Relaxed crystal structures

Cr2IrPt5 (Cmmm), relaxed in PBE:
{"group": "Cmmm", "cell": {"a": 7.79, "b": 7.824, "c": 3.886}, "sites": [["Cr", "4h", 0.2447, 0, 0.5], ["Ir", "2a", 0, 0, 0], ["Pt", "2b", 0.5, 0, 0], ["Pt", "4e", 0.25, 0.25, 0], ["Pt", "4j", 0, 0.2458, 0.5]]}
